Relaxed structures: P-62m TaN(10-10) on R-3c GaF3(01-12)

5 cells of TaN(10-10) on 3 of GaF3(01-12), with [1-210] along [01-1-1]; the film is strained by +0.2% and −0.3% in the plane and +0.0% along its normal. The learned potential PET-MAD placed the film on the substrate, for up to three pairs of terminations. DFT then relaxed up to 6 Å on each side of the interface, with the rest of the substrate held and the rest of the film rigid, and the same atoms of each slab alone.

The interface (108 F, 36 Ga, 45 N and 45 Ta atoms), relaxed in r2SCAN+rVV10:
234
Lattice="0 5.2051 0 -14.4874 0 0 0 0 48" pbc="T T F"
F -12.692 4.509 7.012
F -7.863 4.509 7.012
F -3.034 4.509 7.012
F -11 2.786 8.23
F -6.17 2.786 8.23
F -1.341 2.786 8.23
F -10.452 0.238 8.288
F -5.623 0.238 8.288
F -0.794 0.238 8.288
Ga -12.028 4.38 8.621
Ga -7.199 4.38 8.621
Ga -2.37 4.38 8.621
Ga -9.661 1.753 8.96
Ga -4.832 1.753 8.96
Ga -0.003 1.753 8.96
F -12.926 0.807 9.226
F -8.097 0.807 9.226
F -3.268 0.807 9.226
F -13.514 3.287 9.237
F -8.685 3.287 9.237
F -3.856 3.287 9.237
F -11.461 4.224 10.486
F -6.631 4.224 10.486
F -1.802 4.224 10.486
F -10.379 1.61 10.645
F -5.55 1.61 10.645
F -0.721 1.61 10.645
F -13.597 5.069 11.846
F -8.768 5.069 11.846
F -3.938 5.069 11.846
F -12.97 2.462 11.851
F -8.141 2.462 11.851
F -3.312 2.462 11.851
Ga -12.062 4.059 12.291
Ga -7.233 4.059 12.291
Ga -2.404 4.059 12.291
Ga -14.481 1.45 12.368
Ga -9.652 1.45 12.368
Ga -4.822 1.45 12.368
F -11.194 0.453 12.808
F -6.365 0.453 12.808
F -1.536 0.453 12.808
F -10.537 3.056 12.808
F -5.708 3.056 12.808
F -0.879 3.056 12.808
F -13.83 1.268 14.094
F -9.001 1.268 14.094
F -4.172 1.268 14.094
F -12.73 3.871 14.094
F -7.901 3.871 14.094
F -3.072 3.871 14.094
F -11.194 2.083 15.378
F -6.365 2.083 15.378
F -1.536 2.083 15.378
F -10.537 4.686 15.378
F -5.708 4.686 15.378
F -0.879 4.686 15.378
Ga -9.658 1.087 15.859
Ga -4.829 1.087 15.859
Ga 0 1.087 15.859
Ga -12.073 3.69 15.859
Ga -7.244 3.69 15.859
Ga -2.415 3.69 15.859
F -12.951 0.091 16.34
F -8.122 0.091 16.34
F -3.293 0.091 16.34
F -13.609 2.693 16.34
F -8.78 2.693 16.34
F -3.95 2.693 16.34
F -10.316 0.906 17.625
F -5.486 0.906 17.625
F -0.657 0.906 17.625
F -11.415 3.508 17.625
F -6.586 3.508 17.625
F -1.757 3.508 17.625
F -12.951 1.721 18.91
F -8.122 1.721 18.91
F -3.293 1.721 18.91
F -13.609 4.324 18.91
F -8.78 4.324 18.91
F -3.95 4.324 18.91
Ga -9.658 0.725 19.391
Ga -4.829 0.725 19.391
Ga 0 0.725 19.391
Ga -12.073 3.327 19.391
Ga -7.244 3.327 19.391
Ga -2.415 3.327 19.391
F -10.537 2.331 19.872
F -5.708 2.331 19.872
F -0.879 2.331 19.872
F -11.194 4.934 19.872
F -6.365 4.934 19.872
F -1.536 4.934 19.872
F -13.83 0.543 21.157
F -9.001 0.543 21.157
F -4.172 0.543 21.157
F -12.73 3.146 21.157
F -7.901 3.146 21.157
F -3.072 3.146 21.157
F -11.194 1.359 22.442
F -6.365 1.359 22.442
F -1.536 1.359 22.442
F -10.537 3.961 22.442
F -5.708 3.961 22.442
F -0.879 3.961 22.442
Ga -9.669 0.358 22.91
Ga -4.827 0.368 22.904
Ga -0.002 0.367 22.873
Ga -12.065 2.959 22.931
Ga -7.233 2.956 22.93
Ga -2.402 2.962 22.944
F -13.602 1.966 23.349
F -3.98 1.998 23.32
F -8.766 1.942 23.368
F -12.972 4.548 23.359
F -8.153 4.534 23.368
F -3.311 4.573 23.362
F -0.669 0.255 24.618
F -10.325 0.196 24.715
F -5.491 0.244 24.719
F -11.383 2.777 24.707
F -1.709 2.865 24.701
F -6.653 2.806 24.767
F -3.091 0.995 25.491
F -8 0.603 25.598
F -12.794 0.697 25.578
F -9.021 3.246 25.78
F -13.579 3.333 25.77
F -3.923 3.616 25.831
Ga -14.276 4.989 26.169
Ga -4.453 0.092 26.267
Ga -9.471 4.919 26.322
Ga -12.108 2.3 26.447
Ga -7.421 2.261 26.453
Ga -2.406 2.611 26.538
F -1.341 4.292 26.797
F -0.235 1.527 27.148
F -5.029 1.829 27.085
F -11.008 4.618 27.291
F -9.729 1.394 27.424
F -5.669 4.855 27.649
F -3.244 0.081 27.819
F -8.302 4.811 27.908
F -13.63 4.846 27.952
Ta -8.247 1.438 29.029
Ta -11.238 1.454 28.999
Ta -14 1.425 29.091
Ta -5.491 1.396 29.062
Ta -2.529 1.545 29.086
N -12.648 2.902 29.447
N -9.757 2.901 29.404
N -3.969 2.894 29.406
N -1.042 2.901 29.42
N -6.831 2.888 29.458
N -1.054 0.312 30.105
N -12.61 0.312 30.198
N -9.751 0.314 30.161
N -6.868 0.289 30.187
N -3.988 0.325 30.204
Ta -8.315 3.946 30.554
Ta -5.402 3.944 30.572
Ta -14.098 3.955 30.559
Ta -11.18 3.955 30.56
Ta -2.505 3.973 30.559
Ta -1.05 1.372 31.938
Ta -12.633 1.373 31.983
Ta -9.748 1.364 31.952
Ta -6.858 1.368 31.979
Ta -3.965 1.371 31.974
N -9.741 3.417 32.048
N -12.648 3.421 32.06
N -6.856 3.413 32.063
N -3.953 3.418 32.06
N -1.05 3.42 32.052
Ta -14.095 4.015 33.531
Ta -11.196 4.012 33.53
Ta -8.299 4.01 33.531
Ta -5.402 4.013 33.534
Ta -2.502 4.014 33.53
N -12.645 0.395 33.774
N -9.748 0.395 33.763
N -6.852 0.395 33.774
N -3.952 0.394 33.773
N -1.055 0.402 33.756
N -12.645 2.989 34.751
N -9.748 2.989 34.751
N -6.85 2.989 34.751
N -3.953 2.989 34.751
N -1.055 2.989 34.751
Ta -14.094 1.409 35.017
Ta -11.197 1.409 35.017
Ta -8.299 1.409 35.017
Ta -5.402 1.409 35.017
Ta -2.504 1.409 35.017
N -12.643 0.842 36.528
N -9.746 0.842 36.528
N -6.848 0.842 36.528
N -3.951 0.842 36.528
N -1.053 0.842 36.528
Ta -12.644 4.025 36.507
Ta -9.746 4.025 36.507
Ta -6.849 4.025 36.507
Ta -3.951 4.025 36.507
Ta -1.054 4.025 36.507
Ta -14.091 1.424 38.023
Ta -11.194 1.424 38.023
Ta -8.296 1.424 38.023
Ta -5.399 1.424 38.023
Ta -2.501 1.424 38.023
N -12.642 3.013 38.245
N -9.745 3.013 38.245
N -6.847 3.013 38.245
N -3.95 3.013 38.245
N -1.052 3.013 38.245
N -12.642 0.437 39.331
N -9.744 0.437 39.331
N -6.847 0.437 39.331
N -3.949 0.437 39.331
N -1.052 0.437 39.331
Ta -14.09 3.978 39.556
Ta -11.193 3.978 39.556
Ta -8.295 3.978 39.556
Ta -5.398 3.978 39.556
Ta -2.5 3.978 39.556
N -12.643 3.347 40.914
N -9.745 3.347 40.914
N -6.848 3.347 40.914
N -3.95 3.347 40.914
N -1.053 3.347 40.914
Ta -12.638 1.465 41.049
Ta -9.741 1.465 41.049
Ta -6.843 1.465 41.049
Ta -3.946 1.465 41.049
Ta -1.048 1.465 41.049

The strained slab of P-62m TaN(10-10) alone (45 N and 45 Ta atoms), relaxed in r2SCAN+rVV10:
90
Lattice="0 5.2051 0 -14.4874 0 0 0 0 25.6" pbc="T T F"
Ta -14.094 1.709 6.865
Ta -11.197 1.709 6.865
Ta -8.299 1.709 6.865
Ta -5.402 1.709 6.865
Ta -2.504 1.709 6.865
N -12.645 3.171 6.989
N -9.747 3.171 6.989
N -6.85 3.171 6.989
N -3.952 3.171 6.989
N -1.055 3.171 6.989
N -12.645 0.541 7.857
N -9.748 0.541 7.857
N -6.85 0.541 7.857
N -3.953 0.541 7.857
N -1.055 0.541 7.857
Ta -14.094 4.203 8.214
Ta -11.196 4.203 8.214
Ta -8.299 4.203 8.214
Ta -5.401 4.203 8.214
Ta -2.504 4.203 8.214
Ta -12.645 1.576 9.673
Ta -9.748 1.576 9.673
Ta -6.85 1.576 9.673
Ta -3.953 1.576 9.673
Ta -1.055 1.576 9.673
N -12.645 3.616 9.704
N -9.748 3.616 9.704
N -6.85 3.616 9.704
N -3.953 3.616 9.704
N -1.055 3.616 9.704
Ta -14.094 4.19 11.202
Ta -11.196 4.19 11.202
Ta -8.299 4.19 11.202
Ta -5.402 4.19 11.202
Ta -2.504 4.19 11.202
N -12.645 0.568 11.448
N -9.748 0.568 11.448
N -6.85 0.568 11.448
N -3.953 0.568 11.448
N -1.055 0.568 11.448
N -12.645 3.166 12.422
N -9.748 3.166 12.422
N -6.85 3.166 12.422
N -3.953 3.166 12.422
N -1.055 3.166 12.422
Ta -14.094 1.586 12.688
Ta -11.197 1.586 12.688
Ta -8.299 1.586 12.688
Ta -5.402 1.586 12.688
Ta -2.504 1.586 12.688
N -12.643 1.019 14.199
N -9.746 1.019 14.199
N -6.848 1.019 14.199
N -3.951 1.019 14.199
N -1.053 1.019 14.199
Ta -12.643 4.202 14.178
Ta -9.746 4.202 14.178
Ta -6.849 4.202 14.178
Ta -3.951 4.202 14.178
Ta -1.054 4.202 14.178
Ta -14.091 1.601 15.694
Ta -11.194 1.601 15.694
Ta -8.296 1.601 15.694
Ta -5.399 1.601 15.694
Ta -2.501 1.601 15.694
N -12.642 3.191 15.916
N -9.745 3.191 15.916
N -6.847 3.191 15.916
N -3.95 3.191 15.916
N -1.052 3.191 15.916
N -12.642 0.615 17.003
N -9.744 0.615 17.003
N -6.847 0.615 17.003
N -3.949 0.615 17.003
N -1.052 0.615 17.003
Ta -14.09 4.155 17.227
Ta -11.193 4.155 17.227
Ta -8.295 4.155 17.227
Ta -5.398 4.155 17.227
Ta -2.5 4.155 17.227
N -12.643 3.524 18.585
N -9.745 3.524 18.585
N -6.848 3.524 18.585
N -3.95 3.524 18.585
N -1.053 3.524 18.585
Ta -12.638 1.642 18.72
Ta -9.74 1.642 18.72
Ta -6.843 1.642 18.72
Ta -3.945 1.642 18.72
Ta -1.048 1.642 18.72

The interface (108 F, 36 Ga, 45 N and 45 Ta atoms), relaxed in r2SCAN+rVV10:
234
Lattice="0 5.2051 0 -14.4874 0 0 0 0 48" pbc="T T F"
F -12.692 4.509 6.768
F -7.863 4.509 6.768
F -3.034 4.509 6.768
F -10.452 0.238 8.044
F -5.623 0.238 8.044
F -0.794 0.238 8.044
F -11 2.786 7.986
F -6.17 2.786 7.986
F -1.341 2.786 7.986
Ga -12.028 4.38 8.377
Ga -7.199 4.38 8.377
Ga -2.37 4.38 8.377
Ga -9.661 1.753 8.715
Ga -4.832 1.753 8.715
Ga -0.003 1.753 8.715
F -12.926 0.807 8.981
F -8.097 0.807 8.981
F -3.268 0.807 8.981
F -13.514 3.287 8.992
F -8.685 3.287 8.992
F -3.856 3.287 8.992
F -11.461 4.224 10.241
F -6.631 4.224 10.241
F -1.802 4.224 10.241
F -10.379 1.61 10.4
F -5.55 1.61 10.4
F -0.721 1.61 10.4
F -12.97 2.462 11.606
F -8.141 2.462 11.606
F -3.312 2.462 11.606
F -13.597 5.069 11.601
F -8.768 5.069 11.601
F -3.938 5.069 11.601
Ga -12.062 4.059 12.047
Ga -7.233 4.059 12.047
Ga -2.404 4.059 12.047
Ga -14.481 1.45 12.123
Ga -9.652 1.45 12.123
Ga -4.822 1.45 12.123
F -11.194 0.453 12.564
F -6.365 0.453 12.564
F -1.536 0.453 12.564
F -10.537 3.056 12.564
F -5.708 3.056 12.564
F -0.879 3.056 12.564
F -13.83 1.268 13.849
F -9.001 1.268 13.849
F -4.172 1.268 13.849
F -12.73 3.871 13.849
F -7.901 3.871 13.849
F -3.072 3.871 13.849
F -11.194 2.083 15.134
F -6.365 2.083 15.134
F -1.536 2.083 15.134
F -10.537 4.686 15.134
F -5.708 4.686 15.134
F -0.879 4.686 15.134
Ga -9.658 1.087 15.615
Ga -4.829 1.087 15.615
Ga 0 1.087 15.615
Ga -12.073 3.69 15.615
Ga -7.244 3.69 15.615
Ga -2.415 3.69 15.615
F -12.951 0.091 16.096
F -8.122 0.091 16.096
F -3.293 0.091 16.096
F -13.609 2.693 16.096
F -8.78 2.693 16.096
F -3.95 2.693 16.096
F -10.316 0.906 17.38
F -5.486 0.906 17.38
F -0.657 0.906 17.38
F -11.415 3.508 17.38
F -6.586 3.508 17.38
F -1.757 3.508 17.38
F -12.951 1.721 18.666
F -8.122 1.721 18.666
F -3.293 1.721 18.666
F -13.609 4.324 18.666
F -8.78 4.324 18.666
F -3.95 4.324 18.666
Ga -9.658 0.725 19.146
Ga -4.829 0.725 19.146
Ga 0 0.725 19.146
Ga -12.073 3.327 19.146
Ga -7.244 3.327 19.146
Ga -2.415 3.327 19.146
F -10.537 2.331 19.627
F -5.708 2.331 19.627
F -0.879 2.331 19.627
F -11.194 4.934 19.627
F -6.365 4.934 19.627
F -1.536 4.934 19.627
F -13.83 0.543 20.912
F -9.001 0.543 20.912
F -4.172 0.543 20.912
F -12.73 3.146 20.912
F -7.901 3.146 20.912
F -3.072 3.146 20.912
F -11.194 1.359 22.197
F -6.365 1.359 22.197
F -1.536 1.359 22.197
F -10.537 3.961 22.197
F -5.708 3.961 22.197
F -0.879 3.961 22.197
Ga -14.476 0.368 22.634
Ga -9.659 0.366 22.648
Ga -4.824 0.359 22.615
Ga -12.056 2.955 22.721
Ga -7.249 2.961 22.707
Ga -2.393 2.954 22.735
F -13.638 1.987 23.091
F -8.79 1.973 23.123
F -12.982 4.551 23.137
F -8.128 4.579 23.133
F -3.925 1.929 23.167
F -3.317 4.539 23.185
F -0.806 0.172 24.328
F -10.336 0.246 24.393
F -5.451 0.19 24.379
F -11.46 2.82 24.507
F -6.653 2.773 24.476
F -1.909 2.747 24.619
F -12.943 0.863 25.307
F -8.017 0.913 25.571
F -8.851 3.557 25.584
F -13.674 3.466 25.664
Ga -14.35 5.136 25.899
F -3.877 3.634 26.019
Ga -9.594 5.17 26.069
Ga -4.917 5.151 26.082
F -3.371 1.071 26.287
Ga -7.455 2.592 26.339
Ga -12.104 2.476 26.383
F -6.45 4.189 26.538
F -5.914 1.467 26.636
Ga -2.298 2.719 26.562
F -0.776 1.511 26.676
F -11.17 4.432 26.688
F -1.395 4.35 26.677
F -9.933 1.653 26.798
F -13.685 0.091 27.782
F -8.737 5.032 27.866
F -4.801 5.107 28.009
N -7.785 2.497 28.345
N -2.187 2.583 28.585
N -4.959 2.504 28.789
N -13.75 2.642 28.786
Ta -12.264 1.324 28.913
N -10.876 2.825 28.868
Ta -6.406 1.154 28.997
Ta -0.661 1.194 28.987
Ta -9.451 1.5 28.988
Ta -3.518 1.132 29.102
Ta -7.873 3.645 30.311
N -13.712 0.537 30.423
N -7.917 0.507 30.359
N -10.812 0.572 30.373
Ta -5.012 3.617 30.406
Ta -13.758 3.699 30.439
Ta -2.11 3.679 30.357
N -5.017 0.46 30.49
N -2.078 0.532 30.456
Ta -10.843 3.764 30.52
Ta -12.26 1.08 31.923
Ta -9.357 1.073 31.911
Ta -6.473 1.069 31.922
Ta -0.665 1.085 31.939
Ta -3.558 1.07 31.96
N -7.899 2.684 32.126
N -13.711 2.666 32.205
N -10.814 2.654 32.22
N -5.02 2.651 32.197
N -2.116 2.682 32.167
N -5.024 0.049 33.171
N -13.708 0.056 33.163
N -10.803 0.052 33.151
N -7.916 0.057 33.15
N -2.111 0.054 33.171
Ta -12.26 3.684 33.432
Ta -9.357 3.68 33.413
Ta -6.468 3.679 33.415
Ta -3.565 3.678 33.42
Ta -0.671 3.682 33.424
Ta -13.709 1.08 34.918
Ta -10.811 1.08 34.918
Ta -7.914 1.08 34.918
Ta -5.016 1.08 34.918
Ta -2.119 1.08 34.918
N -13.709 3.122 34.918
N -10.811 3.122 34.918
N -7.914 3.122 34.918
N -5.016 3.122 34.918
N -2.119 3.122 34.918
Ta -12.259 3.684 36.43
Ta -9.362 3.684 36.43
Ta -6.465 3.684 36.43
Ta -3.567 3.684 36.43
Ta -0.67 3.684 36.43
N -13.708 0.064 36.67
N -10.81 0.064 36.67
N -7.913 0.064 36.67
N -5.015 0.064 36.67
N -2.118 0.064 36.67
N -13.708 2.682 37.697
N -10.81 2.682 37.697
N -7.913 2.682 37.697
N -5.015 2.682 37.697
N -2.118 2.682 37.697
Ta -12.258 1.083 37.899
Ta -9.36 1.083 37.899
Ta -6.463 1.083 37.899
Ta -3.566 1.083 37.899
Ta -0.668 1.083 37.899
N -13.704 0.523 39.403
N -10.807 0.523 39.403
N -7.909 0.523 39.403
N -5.012 0.523 39.403
N -2.115 0.523 39.403
Ta -13.707 3.702 39.489
Ta -10.81 3.702 39.489
Ta -7.912 3.702 39.489
Ta -5.015 3.702 39.489
Ta -2.118 3.702 39.489
Ta -12.255 1.292 40.766
Ta -9.357 1.292 40.766
Ta -6.46 1.292 40.766
Ta -3.562 1.292 40.766
Ta -0.665 1.292 40.766
N -13.704 2.606 41.142
N -10.806 2.606 41.142
N -7.909 2.606 41.142
N -5.011 2.606 41.142
N -2.114 2.606 41.142

The strained slab of P-62m TaN(10-10) alone (45 N and 45 Ta atoms), relaxed in r2SCAN+rVV10:
90
Lattice="0 5.2051 0 -14.4874 0 0 0 0 25.6" pbc="T T F"
N -13.765 2.298 6.483
N -10.868 2.299 6.484
N -7.971 2.298 6.483
N -5.073 2.298 6.483
N -2.176 2.299 6.483
Ta -12.317 1.113 6.984
Ta -9.419 1.113 6.984
Ta -6.522 1.114 6.984
Ta -3.624 1.113 6.984
Ta -0.727 1.114 6.984
Ta -13.765 3.529 8.186
Ta -10.868 3.529 8.186
Ta -7.971 3.529 8.186
Ta -5.073 3.529 8.186
Ta -2.176 3.529 8.186
N -13.765 0.343 8.383
N -10.868 0.344 8.384
N -7.97 0.343 8.384
N -5.073 0.343 8.384
N -2.175 0.344 8.384
Ta -12.317 0.95 9.837
Ta -9.419 0.95 9.837
Ta -6.522 0.949 9.837
Ta -3.624 0.95 9.837
Ta -0.727 0.949 9.837
N -13.765 2.575 10.018
N -10.868 2.575 10.018
N -7.97 2.575 10.018
N -5.073 2.575 10.018
N -2.175 2.575 10.018
N -13.765 5.133 11.056
N -10.868 5.133 11.056
N -7.971 5.133 11.056
N -5.073 5.133 11.056
N -2.175 5.133 11.056
Ta -12.317 3.559 11.296
Ta -9.419 3.559 11.296
Ta -6.522 3.559 11.296
Ta -3.624 3.559 11.296
Ta -0.727 3.559 11.296
Ta -13.765 0.959 12.8
Ta -10.868 0.959 12.8
Ta -7.97 0.959 12.8
Ta -5.073 0.959 12.8
Ta -2.175 0.959 12.8
N -13.765 3.001 12.8
N -10.868 3.001 12.8
N -7.97 3.001 12.8
N -5.073 3.001 12.8
N -2.175 3.001 12.8
Ta -12.316 3.563 14.312
Ta -9.419 3.563 14.312
Ta -6.521 3.563 14.312
Ta -3.624 3.563 14.312
Ta -0.726 3.563 14.312
N -13.764 5.148 14.552
N -10.867 5.148 14.552
N -7.97 5.148 14.552
N -5.072 5.148 14.552
N -2.175 5.148 14.552
N -13.765 2.561 15.579
N -10.867 2.561 15.579
N -7.97 2.561 15.579
N -5.072 2.561 15.579
N -2.175 2.561 15.579
Ta -12.315 0.962 15.781
Ta -9.417 0.962 15.781
Ta -6.52 0.962 15.781
Ta -3.622 0.962 15.781
Ta -0.725 0.962 15.781
N -13.761 0.402 17.285
N -10.864 0.402 17.285
N -7.966 0.402 17.285
N -5.069 0.402 17.285
N -2.171 0.402 17.285
Ta -13.764 3.581 17.371
Ta -10.867 3.581 17.371
Ta -7.969 3.581 17.371
Ta -5.072 3.581 17.371
Ta -2.174 3.581 17.371
Ta -12.312 1.171 18.648
Ta -9.414 1.171 18.648
Ta -6.517 1.171 18.648
Ta -3.619 1.171 18.648
Ta -0.722 1.171 18.648
N -13.76 2.485 19.024
N -10.863 2.485 19.024
N -7.965 2.485 19.024
N -5.068 2.485 19.024
N -2.17 2.485 19.024

The interface (108 F, 36 Ga, 45 N and 45 Ta atoms), relaxed in r2SCAN+rVV10:
234
Lattice="0 5.2051 0 -14.4874 0 0 0 0 48" pbc="T T F"
F -12.692 4.509 6.537
F -7.863 4.509 6.537
F -3.034 4.509 6.537
F -10.452 0.238 7.813
F -5.623 0.238 7.813
F -0.794 0.238 7.813
F -11 2.786 7.755
F -6.17 2.786 7.755
F -1.341 2.786 7.755
Ga -12.028 4.38 8.146
Ga -7.199 4.38 8.146
Ga -2.37 4.38 8.146
Ga -9.661 1.753 8.484
Ga -4.832 1.753 8.484
Ga -0.003 1.753 8.484
F -12.926 0.807 8.75
F -8.097 0.807 8.75
F -3.268 0.807 8.75
F -13.514 3.287 8.761
F -8.685 3.287 8.761
F -3.856 3.287 8.761
F -11.461 4.224 10.01
F -6.631 4.224 10.01
F -1.802 4.224 10.01
F -10.379 1.61 10.169
F -5.55 1.61 10.169
F -0.721 1.61 10.169
F -12.97 2.462 11.375
F -8.141 2.462 11.375
F -3.312 2.462 11.375
F -13.597 5.069 11.37
F -8.768 5.069 11.37
F -3.938 5.069 11.37
Ga -12.062 4.059 11.816
Ga -7.233 4.059 11.816
Ga -2.404 4.059 11.816
Ga -14.481 1.45 11.892
Ga -9.652 1.45 11.892
Ga -4.822 1.45 11.892
F -11.194 0.453 12.333
F -6.365 0.453 12.333
F -1.536 0.453 12.333
F -10.537 3.056 12.333
F -5.708 3.056 12.333
F -0.879 3.056 12.333
F -13.83 1.268 13.618
F -9.001 1.268 13.618
F -4.172 1.268 13.618
F -12.73 3.871 13.618
F -7.901 3.871 13.618
F -3.072 3.871 13.618
F -11.194 2.083 14.903
F -6.365 2.083 14.903
F -1.536 2.083 14.903
F -10.537 4.686 14.903
F -5.708 4.686 14.903
F -0.879 4.686 14.903
Ga -9.658 1.087 15.384
Ga -4.829 1.087 15.384
Ga 0 1.087 15.384
Ga -12.073 3.69 15.384
Ga -7.244 3.69 15.384
Ga -2.415 3.69 15.384
F -12.951 0.091 15.864
F -8.122 0.091 15.864
F -3.293 0.091 15.864
F -13.609 2.693 15.864
F -8.78 2.693 15.864
F -3.95 2.693 15.864
F -10.316 0.906 17.149
F -5.486 0.906 17.149
F -0.657 0.906 17.149
F -11.415 3.508 17.149
F -6.586 3.508 17.149
F -1.757 3.508 17.149
F -12.951 1.721 18.434
F -8.122 1.721 18.434
F -3.293 1.721 18.434
F -13.609 4.324 18.434
F -8.78 4.324 18.434
F -3.95 4.324 18.434
Ga -9.658 0.725 18.915
Ga -4.829 0.725 18.915
Ga 0 0.725 18.915
Ga -12.073 3.327 18.915
Ga -7.244 3.327 18.915
Ga -2.415 3.327 18.915
F -10.537 2.331 19.396
F -5.708 2.331 19.396
F -0.879 2.331 19.396
F -11.194 4.934 19.396
F -6.365 4.934 19.396
F -1.536 4.934 19.396
F -13.83 0.543 20.681
F -9.001 0.543 20.681
F -4.172 0.543 20.681
F -12.73 3.146 20.681
F -7.901 3.146 20.681
F -3.072 3.146 20.681
F -11.194 1.359 21.966
F -6.365 1.359 21.966
F -1.536 1.359 21.966
F -10.537 3.961 21.966
F -5.708 3.961 21.966
F -0.879 3.961 21.966
Ga -4.835 0.36 22.431
Ga -0.002 0.368 22.445
Ga -7.261 2.966 22.42
Ga -2.411 2.962 22.399
Ga -9.696 0.355 22.474
Ga -12.082 2.964 22.503
F -8.759 1.943 22.936
F -3.931 1.942 22.93
F -13.646 1.968 22.899
F -3.33 4.537 22.931
F -12.995 4.58 22.93
F -8.145 4.553 22.926
F -5.48 0.202 24.229
F -0.839 0.277 24.174
F -11.496 2.812 24.226
F -6.536 2.849 24.183
F -1.801 2.814 24.17
F -10.307 0.178 24.31
F -7.996 0.967 25.374
F -14.114 3.47 25.362
F -13.032 0.804 25.503
F -8.813 3.667 25.58
F -3.392 1.082 25.678
F -3.98 3.587 25.692
Ga -7.284 2.61 25.865
Ga -2.349 2.634 25.891
Ga -0.095 5.14 25.865
Ga -4.913 0.008 25.994
Ga -9.604 0.124 26.067
Ga -12.25 2.641 26.285
F -5.882 1.527 26.626
F -1.06 1.498 26.584
F -10.037 1.756 26.641
F -6.331 4.096 26.596
F -1.728 4.197 26.637
F -11.057 4.891 27.561
F -14.011 4.925 27.68
F -8.506 5.003 27.655
F -4.221 5.161 27.889
Ta -11.352 0.201 29.492
Ta -14.31 0.229 29.581
Ta -8.453 0.243 29.594
Ta -5.565 0.221 29.607
Ta -2.743 0.205 29.587
N -11.397 2.116 29.637
N -2.734 2.139 29.626
N -14.303 2.151 29.637
N -8.489 2.169 29.639
N -5.594 2.149 29.661
Ta -12.849 2.69 30.999
Ta -9.954 2.696 31
Ta -7.057 2.706 31.015
Ta -4.162 2.72 31.025
Ta -1.261 2.694 30.992
N -11.4 4.342 31.24
N -14.3 4.331 31.283
N -8.505 4.335 31.297
N -5.61 4.348 31.309
N -2.708 4.346 31.294
N -14.306 1.717 32.316
N -11.407 1.716 32.314
N -8.512 1.718 32.32
N -5.613 1.723 32.331
N -2.709 1.721 32.319
Ta -12.854 0.136 32.539
Ta -9.96 0.136 32.542
Ta -1.261 0.139 32.549
Ta -7.065 0.142 32.56
Ta -4.162 0.146 32.56
N -11.409 4.771 34.046
Ta -14.305 2.735 34.061
Ta -11.409 2.734 34.058
Ta -8.514 2.736 34.064
Ta -5.612 2.74 34.07
Ta -2.716 2.737 34.065
N -14.303 4.772 34.051
N -8.516 4.773 34.055
N -5.612 4.777 34.058
N -2.715 4.775 34.054
Ta -12.857 0.123 35.55
Ta -9.96 0.123 35.55
Ta -7.062 0.123 35.55
Ta -4.165 0.123 35.55
Ta -1.268 0.123 35.55
N -14.306 1.703 35.816
N -11.409 1.703 35.816
N -8.511 1.703 35.816
N -5.614 1.703 35.816
N -2.716 1.703 35.816
N -14.306 4.306 36.783
N -11.409 4.306 36.783
N -8.511 4.306 36.783
N -5.614 4.306 36.783
N -2.716 4.306 36.783
Ta -12.857 2.725 37.059
Ta -9.959 2.725 37.059
Ta -7.062 2.725 37.059
Ta -4.164 2.725 37.059
Ta -1.267 2.725 37.059
Ta -14.305 0.125 38.538
Ta -11.408 0.125 38.538
Ta -8.511 0.125 38.538
Ta -5.613 0.125 38.538
Ta -2.715 0.125 38.538
N -14.304 2.169 38.572
N -11.406 2.169 38.572
N -8.509 2.169 38.572
N -5.611 2.169 38.572
N -2.714 2.169 38.572
Ta -12.855 2.781 40.066
Ta -9.957 2.781 40.066
Ta -7.06 2.781 40.066
Ta -4.162 2.781 40.066
Ta -1.265 2.781 40.066
N -14.304 4.366 40.404
N -11.406 4.366 40.404
N -8.509 4.366 40.404
N -5.612 4.366 40.404
N -2.714 4.366 40.404
Ta -12.857 0.359 41.331
Ta -9.959 0.359 41.331
Ta -7.061 0.359 41.331
Ta -4.164 0.359 41.331
Ta -1.267 0.359 41.331
N -14.301 1.817 41.353
N -11.404 1.817 41.353
N -8.507 1.817 41.353
N -5.609 1.817 41.353
N -2.712 1.817 41.353
